Relaxed structures from a DFT study of Tl at the Σ5 (310)[001] symmetric tilt grain boundary in fcc Au

They can include metastable forms and reference structures, such as a clean host or a free molecule. Learned potentials proposed many of the starting structures, and made any amorphous part.

A periodic cell (Au107Tl), relaxed in r2SCAN:
108
Lattice="12.3734 0 0 0 12.3734 0 0 0 12.3734" pbc="T T T"
Au 4.125 0.001 0
Au 12.37 0 0.001
Au 2.061 2.06 0
Au 6.152 2.097 0.002
Au 10.345 2.098 0
Au 0.015 4.139 -0.001
Au 4.108 4.138 -0.001
Au 8.248 4.124 0
Au 2.061 6.187 0
Au 6.184 6.188 -0.001
Au 10.31 6.186 0.001
Au 0.015 8.233 0
Au 4.107 8.234 -0.001
Au 8.248 8.25 0
Au 2.062 10.312 0
Au 6.15 10.278 0.001
Au 10.347 10.275 -0.001
Tl 8.251 12.372 0.002
Au 2.061 0 2.062
Au 6.152 0.002 2.098
Au 0.008 2.064 2.067
Au 4.116 2.065 2.067
Au 8.249 2.099 2.099
Au 2.062 4.124 2.065
Au 6.181 4.132 2.066
Au 10.317 4.131 2.067
Au 0.001 6.186 2.066
Au 4.122 6.185 2.067
Au 8.247 6.188 2.062
Au 2.061 8.248 2.067
Au 6.18 8.242 2.066
Au 10.315 8.242 2.068
Au 0.008 10.306 2.067
Au 4.116 10.309 2.067
Au 8.248 10.276 2.097
Au 10.346 12.372 2.098
Au 4.108 0 4.141
Au 8.249 -0.001 4.122
Au 2.062 2.066 4.126
Au 6.183 2.065 4.134
Au 10.316 2.065 4.133
Au 0.003 4.123 4.126
Au 4.123 4.123 4.126
Au 8.248 4.141 4.142
Au 2.062 6.186 4.127
Au 6.181 6.187 4.126
Au 10.315 6.186 4.126
Au 0.001 8.248 4.126
Au 4.122 8.248 4.125
Au 8.248 8.235 4.141
Au 2.063 10.308 4.126
Au 6.182 10.308 4.133
Au 10.315 10.307 4.133
Au 0.017 12.372 4.142
Au 2.062 0.001 6.188
Au 6.187 -0.001 6.188
Au 10.311 0 6.187
Au 0.001 2.065 6.187
Au 4.122 2.065 6.186
Au 8.248 2.059 6.188
Au 2.062 4.127 6.187
Au 6.182 4.124 6.188
Au 10.314 4.124 6.188
Au 0.002 6.185 6.186
Au 4.123 6.187 6.187
Au 8.248 6.187 6.187
Au 2.061 8.247 6.186
Au 6.182 8.249 6.186
Au 10.316 8.248 6.186
Au 0.003 10.307 6.187
Au 4.123 10.307 6.186
Au 8.248 10.314 6.188
Au 0.017 -0.001 8.232
Au 4.109 0 8.232
Au 2.062 2.066 8.248
Au 6.182 2.065 8.242
Au 10.314 2.066 8.242
Au 0.001 4.123 8.247
Au 4.122 4.125 8.247
Au 8.248 4.139 8.234
Au 2.061 6.187 8.247
Au 6.182 6.187 8.248
Au 10.315 6.186 8.247
Au 0.003 8.248 8.247
Au 4.123 8.249 8.246
Au 8.25 8.235 8.233
Au 2.064 10.308 8.248
Au 6.183 10.309 8.242
Au 10.316 10.307 8.24
Au 8.249 0 8.252
Au 2.061 0 10.312
Au 6.153 0.001 10.279
Au 10.346 -0.001 10.275
Au 0.006 2.064 10.307
Au 4.117 2.065 10.306
Au 8.248 2.095 10.278
Au 2.061 4.125 10.307
Au 6.181 4.132 10.307
Au 10.314 4.132 10.307
Au 0.001 6.187 10.306
Au 4.121 6.187 10.306
Au 8.248 6.187 10.311
Au 2.062 8.249 10.308
Au 6.18 8.243 10.306
Au 10.316 8.24 10.306
Au 0.007 10.308 10.307
Au 4.116 10.31 10.306
Au 8.248 10.275 10.277

A periodic cell (Au108Tl), relaxed in r2SCAN:
109
Lattice="12.3734 0 0 0 12.3734 0 0 0 12.3734" pbc="T T T"
Au 8.255 10.323 1.476
Au 8.257 2.182 1.922
Au 8.259 6.087 1.922
Au 0.117 10.321 1.923
Au 4.028 10.322 1.923
Au 2.071 0.034 2.031
Au 0.013 2.073 2.014
Au 4.129 2.076 2.015
Au 2.071 4.134 2.013
Au 6.17 4.136 2.028
Au 10.346 4.133 2.028
Au 0.013 6.194 2.012
Au 4.127 6.194 2.014
Au 2.071 8.236 2.028
Au 6.234 8.299 2.094
Au 10.283 8.297 2.09
Au 6.236 12.348 2.097
Au 10.279 12.342 2.094
Au 0.115 0.138 4.117
Au 4.024 0.145 4.117
Au 8.258 0.591 4.118
Au 2.069 2.144 4.116
Au 6.066 2.186 4.118
Au 10.453 2.184 4.118
Au 0.082 4.138 4.115
Au 4.063 4.135 4.116
Au 8.259 4.136 4.116
Au 2.075 6.126 4.115
Au 6.067 6.088 4.114
Au 10.451 6.086 4.114
Au 8.261 7.687 4.113
Au 0.122 8.127 4.114
Au 4.029 8.131 4.114
Au 2.074 10.322 4.116
Au 5.622 10.328 4.117
Tl 8.257 10.326 4.115
Au 10.892 10.314 4.115
Au 6.239 8.303 6.138
Au 10.283 8.297 6.135
Au 6.236 12.347 6.141
Au 10.284 12.346 6.138
Au 2.074 0.036 6.203
Au 0.017 2.078 6.217
Au 4.131 2.078 6.219
Au 2.074 4.137 6.219
Au 6.173 4.139 6.204
Au 10.348 4.136 6.204
Au 0.016 6.196 6.216
Au 4.132 6.198 6.218
Au 2.074 8.238 6.201
Au 8.259 2.185 6.311
Au 8.261 6.091 6.308
Au 0.117 10.324 6.307
Au 4.028 10.324 6.311
Au 8.265 10.32 6.754
Au 0.017 0.049 8.246
Au 4.13 0.05 8.248
Au 6.159 2.078 8.248
Au 10.361 2.076 8.245
Au 6.159 6.196 8.245
Au 10.361 6.195 8.244
Au 0.016 8.224 8.243
Au 4.132 8.225 8.246
Au 8.259 0.141 8.35
Au 2.074 2.086 8.254
Au 0.023 4.136 8.252
Au 4.123 4.138 8.253
Au 8.26 4.139 8.312
Au 2.073 6.188 8.252
Au 2.07 10.323 8.311
Au 6.071 10.326 8.349
Au 8.26 8.129 8.351
Au 10.454 10.325 8.351
Au 6.172 0.036 10.306
Au 10.346 0.036 10.303
Au 2.072 0.052 10.304
Au 0.023 2.085 10.303
Au 4.122 2.086 10.304
Au 8.258 2.144 10.302
Au 2.072 4.136 10.302
Au 6.155 4.138 10.303
Au 10.363 4.134 10.301
Au 8.26 6.127 10.303
Au 0.023 6.186 10.301
Au 4.122 6.187 10.302
Au 2.073 8.22 10.301
Au 6.172 8.237 10.302
Au 10.347 8.236 10.299
Au 0.082 10.322 10.305
Au 4.064 10.324 10.3
Au 8.259 10.323 10.303
Au 8.258 0.142 12.256
Au 8.258 4.134 12.293
Au 8.26 8.129 12.255
Au 2.074 10.322 12.294
Au 6.064 10.321 12.255
Au 10.449 10.32 12.256
Au 0.013 0.046 12.36
Au 4.129 0.049 12.362
Au 2.071 2.084 12.353
Au 6.157 2.077 12.36
Au 10.359 2.076 12.36
Au 0.022 4.134 12.351
Au 4.121 4.136 12.353
Au 2.071 6.186 12.351
Au 6.157 6.196 12.36
Au 10.359 6.193 12.358
Au 0.015 8.222 12.358
Au 4.128 8.223 12.359

A periodic cell (Au73Tl), relaxed in r2SCAN with the first 13 atoms held:
74
Lattice="4.1245 6.5214 0 -4.1245 6.5214 0 0 0 24.7819" pbc="T T T"
Au 1.026 4.708 0.21
Au -3.099 6.746 0.444
Au -0.873 2.308 0.667
Au -1.187 8.827 0.663
Au 1.033 7.198 1.321
Au -1.129 5.269 1.932
Au 3.186 5.262 1.931
Au -1.05 7.106 22.863
Au 3.113 7.107 22.861
Au 1.032 2.493 23.344
Au 1.032 8.75 23.654
Au -1.59 4.627 24.039
Au -0.486 11.145 24.031
Au 1.028 9.784 2.415
Au 1.039 3.197 2.583
Au -1.053 7.789 3.247
Au 3.121 7.788 3.25
Au -3.098 5.847 3.838
Au 1.037 5.83 3.857
Au -1.051 3.882 4.453
Au -1.009 10.404 4.487
Au 1.024 8.459 5.136
Au 1.044 1.924 5.153
Au -1.027 6.454 5.79
Au 3.094 6.479 5.812
Au 1.03 4.515 6.451
Au 1.037 11.032 6.466
Au -1.03 2.605 7.034
Au -1.028 9.089 7.119
Au -3.025 7.138 7.716
Au 0.965 7.141 7.712
Au 3.094 5.12 8.343
Au -1.03 5.147 8.425
Au 1.01 3.218 9.125
Au 1.06 9.738 9.144
Au 3.093 7.695 9.432
Au -1.023 7.794 9.793
Au -3.076 5.886 10.352
Au 1.012 5.874 10.355
Au -1.028 10.571 10.952
Au -1.038 4.221 11.2
Au 0.515 1.813 11.58
Au 1.566 8.312 11.595
Au -1.027 8.344 12.561
Tl 3.112 6.237 13.041
Au 1.085 4.096 13.057
Au 0.985 10.599 13.076
Au -1.034 5.859 13.691
Au -3.109 7.883 14.37
Au 1.05 7.88 14.37
Au -1.02 3.302 14.925
Au -1.036 9.898 14.995
Au 1.043 5.298 15.641
Au -3.101 5.295 15.654
Au -1.037 7.223 16.305
Au 3.098 7.252 16.264
Au 1.026 2.681 16.945
Au 1.038 9.203 16.915
Au -1.02 4.612 17.612
Au -1.042 11.164 17.568
Au -3.095 6.574 18.238
Au 1.033 6.602 18.226
Au -1.044 2.026 18.916
Au -1.021 8.54 18.89
Au 1.017 10.442 19.491
Au 1.041 3.967 19.565
Au -0.962 5.921 20.177
Au 3.029 5.921 20.158
Au -3.091 7.914 20.761
Au 1.033 7.87 20.909
Au -1.064 3.289 21.578
Au -0.995 9.798 21.563
Au -3.098 5.341 21.877
Au 1.039 5.234 22.234

A periodic cell (Au73Tl), relaxed in r2SCAN with the first 13 atoms held:
74
Lattice="4.1245 6.5214 0 -4.1245 6.5214 0 0 0 24.7819" pbc="T T T"
Au 1.026 4.708 0.21
Au -3.099 6.746 0.444
Au -0.873 2.308 0.667
Au -1.187 8.827 0.663
Au 1.033 7.198 1.321
Au -1.129 5.269 1.932
Au 3.186 5.262 1.931
Au -1.05 7.106 22.863
Au 3.113 7.107 22.861
Au 1.032 2.493 23.344
Au 1.032 8.75 23.654
Au -1.59 4.627 24.039
Au -0.486 11.145 24.031
Au 1.028 9.798 2.398
Au 1.032 3.205 2.585
Au -1.053 7.809 3.252
Au 3.113 7.807 3.251
Au -3.096 5.876 3.827
Au 1.029 5.857 3.86
Au -1.046 3.91 4.47
Au -1.022 10.433 4.478
Au 1.027 8.505 5.132
Au 1.029 1.965 5.166
Au -1.032 6.528 5.801
Au 3.085 6.53 5.804
Au 1.024 4.589 6.444
Au 1.027 11.084 6.423
Au -1.046 2.636 7.091
Au -1.028 9.159 7.095
Au -3.098 7.175 7.727
Au 1.024 7.201 7.77
Au -1.028 5.253 8.368
Au 3.074 5.254 8.373
Au 1.025 3.325 9.012
Au 1.018 9.774 9.107
Au -1.019 7.836 9.663
Au 3.066 7.838 9.659
Au -3.099 5.829 10.333
Au -0.984 4.054 10.928
Au -1.101 10.59 10.938
Tl 1.012 6.233 11.011
Au 1.021 1.802 11.46
Au 2.561 8.333 12.446
Au -0.527 8.347 12.456
Au 1.026 10.769 12.8
Au 1.023 4.055 13.056
Au -1.055 5.894 13.685
Au 3.105 5.891 13.685
Au -3.105 7.813 14.24
Au 1.026 7.702 14.595
Au -1.064 3.238 14.893
Au -1.014 9.759 14.9
Au -3.099 5.169 15.606
Au 1.023 5.127 15.679
Au -1.108 7.168 16.324
Au 3.157 7.168 16.327
Au 1.024 2.586 16.93
Au 1.029 9.146 16.972
Au -1.035 4.545 17.57
Au -1.039 11.066 17.568
Au 1.028 6.529 18.214
Au -3.099 6.487 18.263
Au -1.045 1.964 18.916
Au -1.026 8.486 18.91
Au 1.027 10.399 19.517
Au 1.025 3.923 19.552
Au -0.962 5.876 20.169
Au 3.018 5.874 20.164
Au -3.094 7.89 20.77
Au 1.027 7.833 20.911
Au -1.069 3.264 21.573
Au -0.999 9.785 21.565
Au -3.096 5.333 21.883
Au 1.033 5.222 22.234

A periodic cell (Au73Tl), relaxed in r2SCAN with the first 13 atoms held:
74
Lattice="4.1245 6.5214 0 -4.1245 6.5214 0 0 0 24.7819" pbc="T T T"
Au 1.026 4.708 0.21
Au -3.099 6.746 0.444
Au -0.873 2.308 0.667
Au -1.187 8.827 0.663
Au 1.033 7.198 1.321
Au -1.129 5.269 1.932
Au 3.186 5.262 1.931
Au -1.05 7.106 22.863
Au 3.113 7.107 22.861
Au 1.032 2.493 23.344
Au 1.032 8.75 23.654
Au -1.59 4.627 24.039
Au -0.486 11.145 24.031
Au 1.031 9.788 2.418
Au 1.031 3.218 2.582
Au -1.053 7.81 3.251
Au 3.115 7.809 3.25
Au -3.095 5.878 3.836
Au 1.028 5.859 3.854
Au -1.062 3.914 4.476
Au -1.003 10.433 4.475
Au 1.028 1.967 5.151
Au 1.03 8.505 5.157
Au -1.035 6.533 5.805
Au 3.09 6.53 5.801
Au 1.026 4.565 6.414
Au 1.027 11.113 6.456
Au -1.027 2.642 7.094
Au -1.046 9.162 7.097
Au 1.028 7.18 7.728
Au -3.099 7.202 7.775
Au -1.052 5.261 8.377
Au 3.1 5.259 8.371
Au 1.025 9.844 9.026
Au 1.02 3.267 9.094
Au -1.055 7.847 9.666
Au 3.104 7.844 9.664
Au 1.024 5.833 10.335
Au -1.099 4.07 10.94
Au -0.985 10.583 10.931
Tl -3.109 6.235 11.001
Au 1.025 8.32 11.477
Au -0.513 1.829 12.448
Au -1.567 8.341 12.444
Au 1.026 4.261 12.8
Au 1.022 10.592 13.057
Au -1.024 5.904 13.687
Au 3.072 5.911 13.688
Au 1.017 7.821 14.247
Au -3.098 7.731 14.605
Au -1.012 3.249 14.896
Au -1.067 9.774 14.89
Au 1.022 5.171 15.6
Au -3.097 5.148 15.685
Au -0.977 7.175 16.332
Au 3.027 7.175 16.325
Au 1.025 9.117 16.894
Au 1.028 2.631 17.014
Au -1.022 4.55 17.572
Au -1.05 11.072 17.564
Au -3.098 6.513 18.233
Au 1.027 6.515 18.245
Au -1.062 1.969 18.914
Au -1.01 8.49 18.918
Au 1.026 10.404 19.481
Au 1.028 3.928 19.59
Au -0.974 5.879 20.17
Au 3.033 5.875 20.163
Au -3.098 7.88 20.765
Au 1.032 7.834 20.916
Au -1.073 3.263 21.571
Au -0.992 9.779 21.567
Au -3.096 5.317 21.878
Au 1.034 5.225 22.238

A periodic cell (Au73Tl), relaxed in r2SCAN with the first 13 atoms held:
74
Lattice="4.1245 6.5214 0 -4.1245 6.5214 0 0 0 24.7819" pbc="T T T"
Au 1.026 4.708 0.21
Au -3.099 6.746 0.444
Au -0.873 2.308 0.667
Au -1.187 8.827 0.663
Au 1.033 7.198 1.321
Au -1.129 5.269 1.932
Au 3.186 5.262 1.931
Au -1.05 7.106 22.863
Au 3.113 7.107 22.861
Au 1.032 2.493 23.344
Au 1.032 8.75 23.654
Au -1.59 4.627 24.039
Au -0.486 11.145 24.031
Au 1.029 9.783 2.417
Au 1.038 3.189 2.584
Au -1.052 7.782 3.245
Au 3.12 7.782 3.251
Au -3.098 5.835 3.839
Au 1.035 5.817 3.853
Au -1.052 3.865 4.46
Au -1.011 10.389 4.492
Au 1.019 8.44 5.141
Au 1.048 1.905 5.153
Au -1.028 6.442 5.789
Au 3.09 6.455 5.802
Au 1.026 4.487 6.45
Au 1.038 11 6.464
Au -1.028 2.562 7.043
Au -1.035 9.065 7.133
Au -3.044 7.108 7.714
Au 0.978 7.12 7.718
Au 3.095 5.105 8.332
Au -1.034 5.098 8.37
Au 1.059 3.163 9.172
Au 0.997 9.667 9.198
Au 3.095 7.668 9.465
Au -1.044 7.793 9.797
Au -2.987 5.825 10.328
Au 0.913 5.848 10.333
Au -1.021 3.922 11.018
Au -1.044 10.812 11.005
Au 0.454 1.581 11.72
Au 1.673 8.095 11.752
Au -1.006 8.526 12.508
Au 1.112 4.045 13.007
Au 0.968 10.589 12.995
Tl -1.014 5.915 13.264
Au 3.106 6.125 13.402
Au -3.13 7.948 14.418
Au 1.084 7.945 14.423
Au -1.022 3.4 14.932
Au -1.02 9.941 15.005
Au -3.098 5.338 15.596
Au 1.054 5.334 15.591
Au 3.103 7.246 16.27
Au -1.029 7.274 16.306
Au 1.043 9.248 16.93
Au 1.036 2.72 16.959
Au -1.01 4.67 17.556
Au -1.039 11.169 17.606
Au -3.099 6.596 18.219
Au 1.044 6.621 18.215
Au -1.04 2.043 18.886
Au -1.01 8.574 18.924
Au 1.054 10.47 19.494
Au 1.017 3.989 19.572
Au -0.968 5.945 20.158
Au 3.028 5.936 20.164
Au -3.097 7.926 20.754
Au 1.034 7.884 20.906
Au -1.066 3.289 21.574
Au -0.995 9.815 21.572
Au -3.093 5.355 21.881
Au 1.029 5.242 22.233

A periodic cell (Au73Tl), relaxed in r2SCAN with the first 13 atoms held:
74
Lattice="4.1245 6.5214 0 -4.1245 6.5214 0 0 0 24.7819" pbc="T T T"
Au 1.026 4.708 0.21
Au -3.099 6.746 0.444
Au -0.873 2.308 0.667
Au -1.187 8.827 0.663
Au 1.033 7.198 1.321
Au -1.129 5.269 1.932
Au 3.186 5.262 1.931
Au -1.05 7.106 22.863
Au 3.113 7.107 22.861
Au 1.032 2.493 23.344
Au 1.032 8.75 23.654
Au -1.59 4.627 24.039
Au -0.486 11.145 24.031
Au 1.028 9.79 2.406
Au 1.037 3.199 2.585
Au -1.051 7.797 3.246
Au 3.12 7.795 3.247
Au -3.095 5.86 3.83
Au 1.037 5.837 3.852
Au -1.051 3.889 4.454
Au -1.006 10.411 4.48
Au 1.026 8.47 5.134
Au 1.042 1.931 5.154
Au -1.02 6.477 5.787
Au 3.09 6.494 5.805
Au 1.036 4.542 6.438
Au 1.035 11.046 6.441
Au -1.033 2.618 7.04
Au -1.026 9.11 7.115
Au -3.029 7.142 7.715
Au 0.976 7.179 7.722
Au 3.121 5.148 8.338
Au -1.048 5.169 8.392
Au 1.025 3.245 9.05
Au 1.048 9.735 9.186
Au 3.103 7.735 9.467
Au -1.01 7.799 9.785
Au 1.014 5.905 10.311
Au -3.078 5.856 10.373
Au -1.079 10.627 10.967
Au -0.996 4.165 11.112
Au 0.778 1.837 11.501
Tl 2.037 8.04 12.003
Au -0.8 8.373 12.541
Au 0.974 10.751 12.897
Au 1.091 4.17 13.001
Au -1.048 5.878 13.67
Au 3.107 5.967 13.735
Au -3.113 7.851 14.259
Au 1.023 7.784 14.561
Au -1.041 3.263 14.839
Au -1.029 9.819 14.964
Au -3.075 5.216 15.638
Au 1.002 5.184 15.672
Au -1.093 7.198 16.326
Au 3.151 7.241 16.322
Au 1.032 2.638 16.936
Au 1.038 9.189 16.967
Au -1.023 4.582 17.594
Au -1.043 11.118 17.577
Au 1.034 6.568 18.221
Au -3.101 6.528 18.257
Au -1.041 1.996 18.92
Au -1.021 8.512 18.911
Au 1.028 10.426 19.512
Au 1.029 3.948 19.563
Au -0.96 5.904 20.178
Au 3.023 5.898 20.166
Au -3.09 7.903 20.768
Au 1.032 7.854 20.915
Au -1.066 3.278 21.576
Au -0.996 9.795 21.564
Au -3.096 5.342 21.884
Au 1.035 5.229 22.236

A periodic cell (Au73Tl), relaxed in r2SCAN with the first 13 atoms held:
74
Lattice="4.1245 6.5214 0 -4.1245 6.5214 0 0 0 24.7819" pbc="T T T"
Au 1.026 4.708 0.21
Au -3.099 6.746 0.444
Au -0.873 2.308 0.667
Au -1.187 8.827 0.663
Au 1.033 7.198 1.321
Au -1.129 5.269 1.932
Au 3.186 5.262 1.931
Au -1.05 7.106 22.863
Au 3.113 7.107 22.861
Au 1.032 2.493 23.344
Au 1.032 8.75 23.654
Au -1.59 4.627 24.039
Au -0.486 11.145 24.031
Au 1.03 9.787 2.415
Au 1.037 3.203 2.581
Au -1.053 7.8 3.245
Au 3.12 7.797 3.248
Au -3.098 5.859 3.835
Au 1.034 5.846 3.851
Au -1.051 3.896 4.455
Au -1.01 10.417 4.481
Au 1.041 1.941 5.15
Au 1.024 8.476 5.138
Au -1.035 6.485 5.79
Au 3.095 6.503 5.804
Au 1.029 4.536 6.431
Au 1.032 11.07 6.451
Au -1.026 2.629 7.041
Au -1.034 9.121 7.116
Au -3.037 7.189 7.726
Au 0.971 7.157 7.709
Au 3.07 5.16 8.335
Au -1.015 5.182 8.396
Au 1.045 9.775 9.066
Au 1.016 3.232 9.176
Au 3.082 7.746 9.466
Au -1.038 7.821 9.786
Au -3.076 5.933 10.31
Au 1.016 5.867 10.37
Au -0.977 10.644 10.965
Au -1.075 4.194 11.121
Au 1.299 8.36 11.515
Tl 0.036 1.554 12
Au -1.261 8.39 12.541
Au 1.091 4.263 12.887
Au 0.965 10.7 13.012
Au -1.022 5.896 13.67
Au 3.086 5.995 13.731
Au 1.039 7.866 14.267
Au -3.08 7.814 14.568
Au -1.017 3.281 14.837
Au -1.045 9.842 14.966
Au 1.014 5.226 15.629
Au -3.067 5.208 15.681
Au -0.979 7.209 16.332
Au 3.048 7.253 16.319
Au 1.034 9.172 16.9
Au 1.032 2.677 17.007
Au -1.019 4.591 17.591
Au -1.038 11.13 17.578
Au -3.092 6.553 18.236
Au 1.039 6.561 18.243
Au -1.051 2.003 18.918
Au -1.006 8.52 18.918
Au 1.03 10.431 19.488
Au 1.033 3.956 19.587
Au -0.967 5.909 20.179
Au 3.036 5.902 20.164
Au -3.094 7.9 20.766
Au 1.035 7.856 20.916
Au -1.068 3.277 21.574
Au -0.991 9.794 21.567
Au -3.095 5.331 21.881
Au 1.037 5.231 22.239

A periodic cell (Au73Tl), relaxed in r2SCAN with the first 13 atoms held:
74
Lattice="4.1245 6.5214 0 -4.1245 6.5214 0 0 0 24.7819" pbc="T T T"
Au 1.026 4.708 0.21
Au -3.099 6.746 0.444
Au -0.873 2.308 0.667
Au -1.187 8.827 0.663
Au 1.033 7.198 1.321
Au -1.129 5.269 1.932
Au 3.186 5.262 1.931
Au -1.05 7.106 22.863
Au 3.113 7.107 22.861
Au 1.032 2.493 23.344
Au 1.032 8.75 23.654
Au -1.59 4.627 24.039
Au -0.486 11.145 24.031
Au 1.027 9.782 2.417
Au 1.041 3.186 2.585
Au -1.049 7.785 3.249
Au 3.119 7.779 3.252
Au -3.099 5.834 3.843
Au 1.04 5.815 3.855
Au -1.051 3.859 4.449
Au -1.005 10.39 4.494
Au 1.043 1.904 5.161
Au 1.026 8.437 5.154
Au -1.028 6.426 5.779
Au 3.092 6.464 5.811
Au 1.013 4.485 6.452
Au 1.053 11.001 6.472
Au -1.025 2.578 7.068
Au -1.032 9.06 7.119
Au -2.995 7.1 7.743
Au 0.93 7.102 7.741
Au 3.091 5.094 8.308
Au -1.035 5.104 8.468
Au 1.047 3.253 9.213
Au 1.012 9.774 9.235
Tl 3.089 7.656 9.527
Au -1.03 7.861 9.814
Au -2.968 5.918 10.495
Au 0.895 5.911 10.494
Au -1.037 10.751 10.996
Au -1.039 4.135 11.266
Au 0.433 1.762 11.777
Au 1.62 8.276 11.781
Au -1.038 8.446 12.548
Au 1.134 4.23 13.034
Au 0.913 10.753 13.039
Au 3.089 6.257 13.339
Au -1.038 5.944 13.681
Au -3.099 7.927 14.429
Au 1.023 7.922 14.425
Au -1.034 3.359 14.849
Au -1.039 9.947 14.983
Au -3.115 5.327 15.642
Au 1.043 5.325 15.636
Au -1.041 7.272 16.327
Au 3.091 7.282 16.25
Au 1.04 9.246 16.924
Au 1.018 2.721 16.956
Au -1.024 4.646 17.571
Au -1.045 11.184 17.578
Au -3.106 6.597 18.231
Au 1.035 6.622 18.224
Au -1.048 2.041 18.898
Au -1.019 8.565 18.909
Au 1.03 10.467 19.489
Au 1.026 3.987 19.562
Au -0.968 5.937 20.168
Au 3.026 5.933 20.163
Au -3.097 7.924 20.758
Au 1.031 7.879 20.909
Au -1.068 3.29 21.571
Au -0.997 9.81 21.563
Au -3.096 5.35 21.88
Au 1.033 5.236 22.232

A slab (Au74Tl), relaxed in r2SCAN with the first 13 atoms held:
75
Lattice="4.1245 6.5214 0 -4.1245 6.5214 0 0 0 36.54" pbc="T T F"
Au -1.081 7.122 14.094
Au 3.123 7.103 14.099
Au 1.027 2.547 14.554
Au 1.032 8.751 14.861
Au -1.549 4.609 15.233
Au -0.486 11.129 15.25
Au 1.041 4.746 16.232
Au -3.088 6.739 16.375
Au -0.86 2.296 16.656
Au -1.196 8.816 16.657
Au 1.034 7.236 17.334
Au -1.137 5.313 17.918
Au 3.206 5.315 17.925
Tl -1.043 3.256 5.739
Au -1.037 9.9 6.479
Au 1.042 5.251 6.939
Au -3.112 5.258 6.955
Au 3.089 7.121 7.412
Au -1.032 7.15 7.374
Au 0.967 2.495 8.002
Au 1.092 9.027 7.992
Au -1.021 4.554 8.731
Au -1.046 11.145 8.929
Au -3.054 6.574 9.475
Au 0.993 6.603 9.46
Au -1.031 2.002 10.04
Au -1.028 8.533 10.11
Au 1.058 10.4 10.672
Au 1.008 3.941 10.753
Au -0.972 5.899 11.382
Au 3.01 5.918 11.404
Au -3.115 7.9 11.983
Au 1.029 7.856 12.126
Au -1.066 3.265 12.746
Au -1.004 9.796 12.77
Au -3.096 5.315 13.089
Au 1.013 5.258 13.464
Au 1.034 9.823 18.421
Au 1.035 3.223 18.586
Au -1.048 7.828 19.271
Au 3.113 7.829 19.271
Au -3.088 5.884 19.861
Au 1.032 5.865 19.871
Au -1.046 3.93 20.482
Au -1.012 10.455 20.485
Au 1.036 1.975 21.174
Au 1.03 8.514 21.171
Au -1.026 6.53 21.847
Au 3.092 6.53 21.834
Au 1.02 4.59 22.469
Au 1.045 11.109 22.484
Au -1.027 2.643 23.103
Au -1.033 9.16 23.106
Au -3.087 7.21 23.776
Au 1.028 7.211 23.779
Au 3.095 5.218 24.409
Au -1.03 5.246 24.475
Au 1.015 3.297 25.075
Au 1.05 9.816 25.085
Au 3.094 7.85 25.692
Au -1.03 7.816 25.782
Au -3.087 5.917 26.397
Au 1.025 5.914 26.397
Au -1.033 10.409 26.999
Au -1.03 4.18 27.151
Au 0.965 2.009 27.584
Au 1.097 8.526 27.589
Au 3.092 6.419 28.267
Au 1.264 4.397 29.132
Au 0.798 10.921 29.129
Au -1.03 8.738 29.479
Au -1.032 2.737 29.598
Au -1.03 5.72 29.75
Au -3.264 7.217 30.046
Au 1.203 7.215 30.052

A slab (Au73Tl), relaxed in r2SCAN with the first 13 atoms held:
74
Lattice="4.1245 6.5214 0 -4.1245 6.5214 0 0 0 36.54" pbc="T T F"
Au -1.081 7.122 14.094
Au 3.123 7.103 14.099
Au 1.027 2.547 14.554
Au 1.032 8.751 14.861
Au -1.549 4.609 15.233
Au -0.486 11.129 15.25
Au 1.041 4.746 16.232
Au -3.088 6.739 16.375
Au -0.86 2.296 16.656
Au -1.196 8.816 16.657
Au 1.034 7.236 17.334
Au -1.137 5.313 17.918
Au 3.206 5.315 17.925
Tl -1.021 9.784 5.854
Au -3.118 5.312 7.049
Au 1.061 5.309 7.026
Au -1.029 7.167 7.472
Au 3.096 7.192 7.527
Au 1.006 2.555 7.979
Au 1.067 9.082 7.97
Au -1.016 4.448 8.659
Au -1.046 11.027 8.793
Au -3.077 6.608 9.505
Au 1.011 6.625 9.49
Au -1.042 2.013 10.124
Au -1.023 8.543 10.111
Au 1.041 10.435 10.649
Au 1.017 3.959 10.731
Au -0.983 5.873 11.341
Au 3.021 5.897 11.38
Au -3.091 7.907 11.998
Au 1.011 7.84 12.135
Au -1.075 3.265 12.755
Au -1 9.803 12.756
Au -3.095 5.319 13.087
Au 1.011 5.253 13.457
Au 1.035 9.822 18.424
Au 1.036 3.225 18.587
Au -1.045 7.828 19.272
Au 3.116 7.83 19.272
Au -3.087 5.886 19.863
Au 1.033 5.868 19.873
Au -1.044 3.933 20.483
Au -1.011 10.46 20.488
Au 1.039 1.978 21.176
Au 1.032 8.517 21.173
Au -1.024 6.535 21.85
Au 3.094 6.535 21.837
Au 1.021 4.596 22.472
Au 1.049 11.114 22.487
Au -1.025 2.65 23.103
Au -1.031 9.167 23.109
Au -3.084 7.217 23.779
Au 1.029 7.219 23.782
Au 3.097 5.226 24.411
Au -1.028 5.255 24.481
Au 1.015 3.306 25.079
Au 1.055 9.825 25.09
Au 3.096 7.859 25.694
Au -1.028 7.826 25.789
Au -3.086 5.928 26.4
Au 1.028 5.924 26.4
Au -1.03 10.421 27.001
Au -1.028 4.192 27.158
Au 0.965 2.022 27.588
Au 1.102 8.54 27.593
Au 3.094 6.432 28.271
Au 1.268 4.409 29.14
Au 0.797 10.933 29.137
Au -1.028 8.751 29.484
Au -1.03 2.749 29.606
Au -1.028 5.731 29.754
Au -3.261 7.228 30.05
Au 1.204 7.227 30.056
